Relaxed surfaces of AgAu2Th (Pmmn)

Miller indices refer to the conventional cell with roughly a = 5.2 Å, b = 6.9 Å, c = 4.9 Å. A slab's termination, or an adsorbate's site, needn't be the most stable one. Unless it was free, the lattice is the bulk crystal's, which may come from another functional.

A (001) slab (4 Ag, 8 Au and 4 Th atoms), relaxed in PBE with the first 8 atoms held:
16
Lattice="5.1556 0 0 0 6.8767 0 0 0 23.6924" pbc="T T F"
Au 1.289 3.461 6.577
Au 1.289 6.855 6.577
Ag 3.867 5.158 6.939
Th 3.867 1.719 7.266
Th 1.289 5.158 9.028
Ag 1.289 1.719 9.131
Au 3.867 3.548 9.645
Au 3.867 6.767 9.645
Au 1.289 0.084 11.58
Au 1.289 3.355 11.58
Ag 3.867 5.158 12.028
Th 3.867 1.719 12.17
Th 1.289 5.158 13.958
Ag 1.289 1.719 14.265
Au 3.867 0.022 14.621
Au 3.867 3.416 14.621

A (001) slab (4 Ag, 8 Au and 4 Th atoms), relaxed in PBE with the first 8 atoms held:
16
Lattice="5.1556 0 0 0 6.8767 0 0 0 23.6924" pbc="T T F"
Au 1.289 3.461 6.577
Au 1.289 6.855 6.577
Ag 3.867 5.158 6.939
Th 3.867 1.719 7.266
Th 1.289 5.158 9.028
Ag 1.289 1.719 9.131
Au 3.867 3.548 9.645
Au 3.867 6.767 9.645
Au 0.834 0.026 11.624
Au 0.834 3.412 11.624
Ag 3.311 5.158 12.022
Th 3.368 1.719 12.11
Th 0.815 5.158 14.023
Ag 0.806 1.719 14.202
Au 3.396 0.055 14.605
Au 3.396 3.384 14.605
